Relaxed structures: LaPt2Ag3

In LaPt2Ag3, one La atom in 6 was replaced by Sr or Y. All runs used one cell of 36 atoms, in which the atoms and the lattice relaxed.

LaPt2Ag3 (P6/mmm), relaxed in PBEsol (our DFT code):
{"group": "P6/mmm", "cell": {"a": 5.398, "c": 4.589}, "sites": [["Ag", "3g", 0, 0.5, 0.5], ["La", "1a", 0, 0, 0], ["Pt", "2c", "1/3", "2/3", 0]]}

LaPt2Ag3 (P6/mmm), relaxed in SCAN+rVV10 (VASP):
{"group": "P6/mmm", "cell": {"a": 5.412, "c": 4.585}, "sites": [["Ag", "3g", 0, 0.5, 0.5], ["La", "1a", 0, 0, 0], ["Pt", "2c", "1/3", "2/3", 0]]}

LaPt2Ag3 (P6/mmm), relaxed in HSE06 (our DFT code):
{"group": "P6/mmm", "cell": {"a": 5.457, "c": 4.669}, "sites": [["Ag", "3g", 0, 0.5, 0.5], ["La", "1a", 0, 0, 0], ["Pt", "2c", "1/3", "2/3", 0]]}

Sr substituting for La in LaPt2Ag3 (P6/mmm), 1 in 6, relaxed in r2SCAN (our DFT code):
{"group": "P6/mmm", "cell": {"a": 9.48, "c": 9.232}, "sites": [["Ag", "6i", 0, 0.5, 0.2542], ["Ag", "12o", 0.1666, 0.3332, 0.2472], ["La", "1b", 0, 0, 0.5], ["La", "2c", "1/3", "2/3", 0], ["La", "2d", "1/3", "2/3", 0.5], ["Pt", "6j", 0, 0.3421, 0], ["Pt", "6k", 0, 0.3302, 0.5], ["Sr", "1a", 0, 0, 0]]}

Sr substituting for La in LaPt2Ag3 (P6/mmm), 1 in 6, relaxed in PBEsol (our DFT code):
{"group": "P6/mmm", "cell": {"a": 9.39, "c": 9.127}, "sites": [["Ag", "6i", 0, 0.5, 0.2542], ["Ag", "12o", 0.1668, 0.3335, 0.2473], ["La", "1b", 0, 0, 0.5], ["La", "2c", "1/3", "2/3", 0], ["La", "2d", "1/3", "2/3", 0.5], ["Pt", "6j", 0, 0.3416, 0], ["Pt", "6k", 0, 0.33, 0.5], ["Sr", "1a", 0, 0, 0]]}

Sr substituting for La in LaPt2Ag3 (P6/mmm), 1 in 6, relaxed in SCAN+rVV10 (VASP):
{"group": "P6/mmm", "cell": {"a": 9.422, "c": 9.096}, "sites": [["Ag", "6i", 0, 0.5, 0.2554], ["Ag", "12o", 0.1668, 0.3335, 0.246], ["La", "1b", 0, 0, 0.5], ["La", "2c", "1/3", "2/3", 0], ["La", "2d", "1/3", "2/3", 0.5], ["Pt", "6j", 0, 0.3435, 0], ["Pt", "6k", 0, 0.3287, 0.5], ["Sr", "1a", 0, 0, 0]]}

Sr substituting for La in LaPt2Ag3 (P6/mmm), 1 in 6, relaxed in HSE06 (our DFT code):
{"group": "P6/mmm", "cell": {"a": 9.501, "c": 9.274}, "sites": [["Ag", "6i", 0, 0.5, 0.2542], ["Ag", "12o", 0.1667, 0.3334, 0.2472], ["La", "1b", 0, 0, 0.5], ["La", "2c", "1/3", "2/3", 0], ["La", "2d", "1/3", "2/3", 0.5], ["Pt", "6j", 0, 0.3426, 0], ["Pt", "6k", 0, 0.3303, 0.5], ["Sr", "1a", 0, 0, 0]]}

Y substituting for La in LaPt2Ag3 (P6/mmm), 1 in 6, relaxed in r2SCAN (our DFT code):
{"group": "P6/mmm", "cell": {"a": 9.403, "c": 9.299}, "sites": [["Ag", "6i", 0, 0.5, 0.2469], ["Ag", "12o", 0.1662, 0.3325, 0.2507], ["La", "1b", 0, 0, 0.5], ["La", "2c", "1/3", "2/3", 0], ["La", "2d", "1/3", "2/3", 0.5], ["Pt", "6j", 0, 0.3266, 0], ["Pt", "6k", 0, 0.335, 0.5], ["Y", "1a", 0, 0, 0]]}

Y substituting for La in LaPt2Ag3 (P6/mmm), 1 in 6, relaxed in PBEsol (our DFT code):
{"group": "P6/mmm", "cell": {"a": 9.322, "c": 9.183}, "sites": [["Ag", "6i", 0, 0.5, 0.2474], ["Ag", "12o", 0.1662, 0.3324, 0.2505], ["La", "1b", 0, 0, 0.5], ["La", "2c", "1/3", "2/3", 0], ["La", "2d", "1/3", "2/3", 0.5], ["Pt", "6j", 0, 0.328, 0], ["Pt", "6k", 0, 0.3348, 0.5], ["Y", "1a", 0, 0, 0]]}

Y substituting for La in LaPt2Ag3 (P6/mmm), 1 in 6, relaxed in SCAN+rVV10 (VASP):
{"group": "P6/mmm", "cell": {"a": 9.336, "c": 9.173}, "sites": [["Ag", "6i", 0, 0.5, 0.2455], ["Ag", "12o", 0.1664, 0.3328, 0.2517], ["La", "1b", 0, 0, 0.5], ["La", "2c", "1/3", "2/3", 0], ["La", "2d", "1/3", "2/3", 0.5], ["Pt", "6j", 0, 0.3253, 0], ["Pt", "6k", 0, 0.3362, 0.5], ["Y", "1a", 0, 0, 0]]}

Y substituting for La in LaPt2Ag3 (P6/mmm), 1 in 6, relaxed in HSE06 (our DFT code):
{"group": "P6/mmm", "cell": {"a": 9.419, "c": 9.343}, "sites": [["Ag", "6i", 0, 0.5, 0.247], ["Ag", "12o", 0.1662, 0.3325, 0.2507], ["La", "1b", 0, 0, 0.5], ["La", "2c", "1/3", "2/3", 0], ["La", "2d", "1/3", "2/3", 0.5], ["Pt", "6j", 0, 0.3265, 0], ["Pt", "6k", 0, 0.335, 0.5], ["Y", "1a", 0, 0, 0]]}
